Relaxed surfaces of Tl8Ge5O14 (R-3c)

Miller indices refer to the conventional cell with roughly a = 9.4 Å, c = 41.0 Å. A slab's termination, or an adsorbate's site, needn't be the most stable one. Unless it was free, the lattice is the bulk crystal's, which may come from another functional.

A (10-14) slab (20 Ge, 56 O and 32 Tl atoms), relaxed in r2SCAN:
108
Lattice="9.5717 0 0 0 17.4381 0 0 0 26.2497" pbc="T T F"
Tl 7.462 1.19 7.213
Tl 2.11 9.909 7.213
O 8.824 3.137 7.631
O 0.747 11.856 7.631
O 9.568 0.198 7.714
O 0.003 8.917 7.714
O 9.221 6.007 7.82
O 0.351 14.726 7.82
O 6.537 4.917 7.868
Tl 5.54 7.058 7.934
O 3.035 13.636 7.868
Tl 4.031 15.777 7.934
Tl 1.397 2.188 8.007
Tl 8.175 10.908 8.007
Ge 8.198 4.622 8.265
Ge 1.374 13.341 8.265
Tl 4.834 3.445 8.713
O 3.75 5.59 8.743
Ge 9.545 7.502 8.689
Tl 4.738 12.164 8.713
O 5.821 14.309 8.743
Ge 0.027 16.221 8.689
O 1.561 7.395 9.475
O 8.01 16.114 9.475
O 8.269 7.713 9.911
O 1.302 16.432 9.911
Ge 2.589 6.024 9.951
Ge 6.983 14.743 9.951
O 8.211 4.483 10.055
O 1.361 13.202 10.055
O 1.524 4.613 10.233
O 8.048 13.332 10.233
Ge 0.008 4.592 11.142
Ge 9.564 13.312 11.142
Tl 4.743 8.605 11.311
Tl 4.829 17.324 11.311
O 3.419 6.465 11.425
O 6.153 15.185 11.425
Tl 8.167 1.266 11.576
Tl 1.404 9.985 11.576
Tl 5.493 4.905 11.707
Ge 8.28 7.442 11.668
Tl 4.079 13.624 11.707
Ge 1.291 16.161 11.668
O 9.393 6.098 12.05
O 0.179 14.817 12.05
O 0.028 3.244 12.218
O 6.643 7.087 12.153
O 9.543 11.963 12.218
O 2.929 15.806 12.153
O 0.649 0.114 12.502
Tl 2.285 2.12 12.54
O 8.923 8.833 12.502
Tl 7.286 10.839 12.54
Tl 2.5 6.486 13.709
O 4.137 8.493 13.747
Tl 7.071 15.205 13.709
O 5.435 17.212 13.747
O 4.758 5.363 14.032
O 4.814 14.082 14.032
O 7.715 1.52 14.096
O 1.857 10.239 14.096
O 4.964 2.509 14.2
O 4.607 11.228 14.2
Tl 8.865 3.701 14.543
Tl 0.707 12.421 14.543
Ge 6.077 1.164 14.581
Ge 3.494 9.884 14.581
Tl 6.19 7.341 14.673
Tl 3.381 16.06 14.673
O 1.367 2.141 14.825
O 8.205 10.86 14.825
Tl 0.043 0.002 14.939
Tl 9.528 8.721 14.939
Ge 4.778 4.014 15.108
Ge 4.794 12.733 15.108
O 3.262 3.994 16.017
O 6.31 12.713 16.017
O 6.147 4.124 16.195
O 3.425 12.843 16.195
O 6.088 0.894 16.339
Ge 2.197 2.583 16.299
O 3.484 9.613 16.339
Ge 7.375 11.302 16.299
O 3.225 1.212 16.775
O 6.347 9.931 16.775
O 1.036 3.016 17.507
Tl 9.524 5.162 17.537
O 8.536 11.735 17.507
Tl 0.048 13.881 17.537
Ge 4.813 1.104 17.561
Ge 4.759 9.823 17.561
Ge 6.16 3.984 17.984
Ge 3.412 12.703 17.984
Tl 3.389 6.418 18.243
Tl 6.183 15.137 18.243
Tl 8.817 1.549 18.316
Tl 0.754 10.268 18.316
O 5.136 2.6 18.429
O 7.821 3.69 18.382
O 4.435 11.319 18.429
O 1.751 12.409 18.382
O 4.789 8.408 18.536
O 4.783 17.128 18.536
O 5.533 5.47 18.619
O 4.038 14.189 18.619
Tl 6.896 7.417 19.036
Tl 2.676 16.136 19.036

A (01-12) slab (20 Ge, 56 O and 32 Tl atoms), relaxed in r2SCAN:
108
Lattice="9.5717 0 0 0 14.5763 0 0 0 29.4405" pbc="T T F"
Tl 6.528 2.768 7.324
O 4.295 3.03 7.343
Tl 7.829 10.056 7.324
O 0.49 10.318 7.343
Tl 1.943 5.924 7.716
Tl 2.843 13.213 7.716
Tl 0.304 1.917 8.018
Tl 4.482 9.205 8.018
Ge 3.476 3.057 8.842
O 1.84 3.678 8.773
Ge 1.31 10.345 8.842
O 2.946 10.967 8.773
O 0.247 6.164 9.374
O 4.539 13.452 9.374
O 3.317 1.433 9.571
O 1.469 8.721 9.571
O 6.18 1.258 9.677
O 8.417 2.904 9.716
O 8.178 8.546 9.677
O 5.941 10.192 9.716
O 4.422 4.074 9.962
O 0.363 11.362 9.962
Ge 4.67 0.421 10.098
Ge 0.116 7.709 10.098
Ge 7.356 2.05 10.788
Tl 4.101 7.216 10.775
Ge 7.002 9.338 10.788
Tl 0.685 14.505 10.775
Tl 0.58 4.294 10.93
Tl 4.206 11.582 10.93
Ge 4.825 3.88 11.661
Ge 9.533 11.168 11.661
O 8.203 0.957 11.843
O 6.417 3.142 11.838
O 6.155 8.245 11.843
O 7.941 10.43 11.838
O 4.586 0.313 11.861
O 0.199 7.601 11.861
O 4.859 5.462 12.356
O 9.499 12.75 12.356
O 3.588 2.938 12.492
O 1.198 10.226 12.492
O 1.845 0.683 12.842
O 2.941 7.971 12.842
Ge 3.499 1.218 12.951
Ge 1.287 8.506 12.951
Tl 7.107 6.315 13.109
Tl 7.25 13.603 13.109
Tl 9.504 2.164 13.79
Tl 4.853 9.452 13.79
Tl 3.394 5.887 14.335
Tl 1.391 13.176 14.335
O 4.131 1.039 14.562
O 0.655 8.327 14.562
O 5.441 7.252 14.878
O 8.917 14.54 14.878
Tl 6.177 2.404 15.105
Tl 8.18 9.692 15.105
Tl 0.067 6.127 15.651
Tl 4.719 13.415 15.651
Tl 2.465 1.976 16.332
Tl 2.321 9.264 16.332
Ge 6.073 7.073 16.49
Ge 8.285 14.361 16.49
O 6.631 0.32 16.598
O 7.727 7.608 16.598
O 5.984 5.353 16.948
O 8.374 12.641 16.948
O 4.713 2.829 17.085
O 0.073 10.117 17.085
O 3.417 0.046 17.597
O 9.372 0.69 17.58
O 3.155 5.149 17.603
O 1.369 7.334 17.597
O 4.985 7.978 17.58
O 1.631 12.437 17.603
Ge 4.747 4.411 17.78
Ge 0.039 11.699 17.78
Tl 8.992 3.997 18.511
Tl 5.365 11.285 18.511
Tl 5.47 1.075 18.666
Ge 2.216 6.241 18.653
Tl 8.887 8.363 18.666
Ge 2.57 13.529 18.653
Ge 9.456 0.582 19.342
Ge 4.902 7.87 19.342
O 5.149 4.217 19.479
O 9.208 11.505 19.479
O 1.155 5.387 19.725
O 3.631 12.676 19.725
O 3.392 7.033 19.764
O 1.394 14.321 19.764
O 6.255 6.858 19.869
O 8.103 14.146 19.869
O 9.324 2.127 20.066
O 5.033 9.415 20.066
Ge 6.096 5.234 20.599
Ge 8.262 12.522 20.599
O 7.732 4.613 20.667
O 6.626 11.901 20.667
Tl 9.268 6.374 21.423
Tl 5.09 13.662 21.423
Tl 7.629 2.367 21.724
Tl 6.729 9.655 21.724
O 5.276 5.261 22.097
Tl 3.043 5.523 22.117
O 9.081 12.549 22.097
Tl 1.743 12.811 22.117

A (0001) slab (10 Ge, 28 O and 16 Tl atoms), relaxed in r2SCAN:
54
Lattice="9.5717 0 0 -4.7858 8.2893 0 0 0 28.3793" pbc="T T F"
O 0 0 7.196
Tl 1.271 3.343 8.626
Tl -2.527 5.517 8.626
Tl 1.255 7.719 8.626
Ge 0 0 8.849
O 1.392 0.848 9.647
O 8.141 0.782 9.647
Tl 4.786 2.763 9.649
O 4.824 6.66 9.647
O -0.633 3.58 10.094
O 2.002 5.952 10.094
O -1.369 7.047 10.094
Ge 2.555 0.104 10.781
Ge 8.204 2.16 10.781
Ge 3.598 6.025 10.781
O 3.611 1.382 11.315
O 6.57 2.436 11.315
O 4.177 4.472 11.315
Tl 0 5.526 11.673
O -0.416 1.628 12.195
O 3.584 7.115 12.195
O -3.168 7.836 12.195
Ge 0 0 12.729
Tl 5.564 0.652 12.826
Tl 2.568 3.145 12.826
Tl 6.225 4.493 12.826
O 4.786 2.763 13.922
O 0 0 14.458
Tl -0.778 2.111 15.554
Tl 3.346 6.56 15.554
Tl -2.568 7.908 15.554
Ge 4.786 2.763 15.651
O 5.202 1.135 16.185
O 3.168 3.217 16.185
O 5.988 3.937 16.185
Tl 0 5.526 16.706
O 7.788 0.327 17.064
O 1.175 1.381 17.064
O 5.394 6.581 17.064
Ge 6.153 0.603 17.598
Ge 2.231 2.659 17.598
Ge 5.973 5.027 17.598
O 1.369 4.005 18.285
O -2.002 5.101 18.285
O 0.633 7.473 18.285
Tl 0 0 18.73
O 3.394 1.915 18.733
O 6.216 1.982 18.733
O 4.747 4.393 18.733
Ge 4.786 2.763 19.53
Tl -1.255 3.334 19.753
Tl 2.527 5.535 19.753
Tl -1.271 7.71 19.753
O 4.786 2.763 21.184

A (11-26) slab (30 Ge, 84 O and 48 Tl atoms), relaxed in r2SCAN with the first 86 atoms held:
162
Lattice="16.5786 0 0 5.5262 16.5392 0 0 0 28.9852" pbc="T T F"
Tl 7.917 10.636 11.521
O 9.932 6.398 11.565
Ge 6.035 4.727 11.651
Ge 10.544 4.727 11.651
Ge 8.289 7.026 11.687
Ge 11.052 15.296 11.687
O 16.922 12.243 11.777
O 17.919 5.217 11.896
Tl 3.786 1.909 12.165
Ge 16.579 4.217 12.37
O 7.239 5.804 12.401
O 2.763 8.03 12.399
O 5.183 13.126 12.404
Tl 19.993 14.924 12.391
O 5.526 16.3 12.399
O 17.171 2.54 12.465
O 10.46 13.921 12.617
O 5.526 0.161 12.683
Tl 7.638 1.536 12.691
O 5.869 3.334 12.678
O 8.289 8.43 12.683
O 3.813 10.657 12.681
Ge 11.052 12.243 12.713
Tl 7.266 14.551 12.917
O 9.712 11.243 13.186
O 10.709 4.217 13.305
Ge 16.579 1.165 13.396
Ge 19.342 9.434 13.396
Ge 5.018 11.733 13.431
Ge 17.087 11.733 13.431
O 17.699 10.063 13.518
Tl 3.135 5.824 13.561
O 6.524 10.899 13.671
Tl 11.052 1.741 13.805
Tl 13.816 10.011 13.805
O 12.393 12.126 13.813
Tl 14.187 13.899 13.836
O 14.936 1.487 13.949
O 15.986 4.681 13.984
Tl 10.401 8.892 13.979
O 18.292 12.797 14.2
O 15.581 11.782 14.298
Tl 12.793 5.172 14.481
Tl 6.549 8.519 14.505
O 3.761 1.909 14.687
O 1.05 0.893 14.785
Tl 8.94 4.799 15.006
O 3.355 9.01 15.001
O 4.406 12.203 15.037
Tl 10.68 16.331 15.149
O 6.949 1.564 15.172
Tl 5.526 3.68 15.18
Tl 8.289 11.949 15.18
O 12.818 2.791 15.314
Tl 16.207 7.866 15.424
O 1.642 3.628 15.468
Ge 2.254 1.957 15.554
Ge 14.324 1.957 15.554
Ge 16.579 4.256 15.59
Ge 19.342 12.526 15.59
O 8.633 9.474 15.68
O 9.63 2.447 15.799
Tl 17.602 15.679 16.068
Ge 8.289 1.447 16.273
O 15.529 3.034 16.304
O 11.052 5.26 16.302
O 13.472 10.356 16.307
Tl 11.703 12.154 16.294
O 13.816 13.53 16.302
O 14.408 16.309 16.368
O 18.749 11.151 16.52
O 14.159 0.565 16.581
O 16.579 5.661 16.586
O 12.103 7.887 16.584
Ge 19.342 9.474 16.616
O 19.342 13.93 16.586
Tl 21.454 15.306 16.594
Tl 15.556 11.781 16.82
O 18.001 8.474 17.089
O 2.42 1.447 17.208
Ge 11.052 6.665 17.299
Ge 8.798 8.964 17.334
Ge 13.307 8.964 17.334
Ge 13.816 14.934 17.299
O 9.41 7.293 17.42
Tl 11.424 3.055 17.464
Tl 8.926 10.246 7.379
O 6.908 7.09 7.498
O 9.6 8.06 8.138
O 8.339 15.204 8.066
Tl 6.207 0.959 8.258
Ge 8.31 6.948 8.47
O 8.206 2.422 8.633
O 8.955 5.296 8.624
O 11.007 10.673 8.574
O 13.51 15.931 8.721
Tl 5.083 7.121 8.815
O 12.228 13.338 8.812
Tl 6.446 16.258 8.807
Tl 9.902 0.823 8.957
Tl 11.605 8.43 9.278
Ge 8.288 3.915 9.479
Ge 11.13 12.132 9.469
O 9.495 12.821 9.53
Ge 8.838 14.467 9.528
Ge 13.351 14.457 9.61
O 6.642 4.311 10.032
Tl 2.825 4.456 10.041
Tl 5.724 12.691 10.008
O 14.846 13.643 9.976
O 7.637 7.412 10.105
O 10.031 15.568 10.288
Tl 15.037 11.334 10.44
O 7.362 14.376 10.507
O 9.357 3.65 10.884
O 12.13 4.693 10.933
Tl 13.524 2.697 11.024
O 11.67 11.746 11.119
Tl 17.366 7.633 11.231
O 12.694 14.893 11.22
O 15.196 4.372 11.335
O 4.475 5.455 11.433
Tl 13.778 6.366 11.438
Tl 16.502 14.601 11.379
Tl 5.564 7.325 17.547
O 14.866 8.235 17.553
Tl 8.366 15.629 17.606
O 4.145 9.319 17.651
Tl 18.555 6.058 17.754
O 12.174 15.337 17.765
O 7.672 1.945 17.866
Tl 5.817 10.993 17.961
O 7.212 8.997 18.053
O 9.985 10.04 18.101
Tl 4.305 2.356 18.545
O 17.505 15.853 18.479
O 14.837 14.662 18.697
O 11.705 6.279 18.88
Tl 16.517 9.235 18.944
O 4.495 0.048 19.009
Tl 13.618 0.999 18.977
O 12.7 9.38 18.953
Ge 11.517 15.773 19.375
O 9.847 0.87 19.455
Ge 8.212 1.559 19.517
Ge 11.054 9.775 19.507
Ge 16.03 15.763 19.458
Tl 7.737 5.26 19.708
Tl 9.44 12.868 20.028
O 7.114 0.353 20.173
Tl 14.259 6.57 20.17
Tl 18.422 13.972 20.178
O 11.358 14.299 20.265
O 8.334 3.017 20.411
O 10.387 8.394 20.361
O 11.135 11.269 20.353
Ge 11.032 6.742 20.515
Tl 13.135 12.732 20.727
O 9.742 5.631 20.847
O 16.529 15.025 20.919
O 12.434 6.601 21.487
Tl 10.415 3.445 21.607
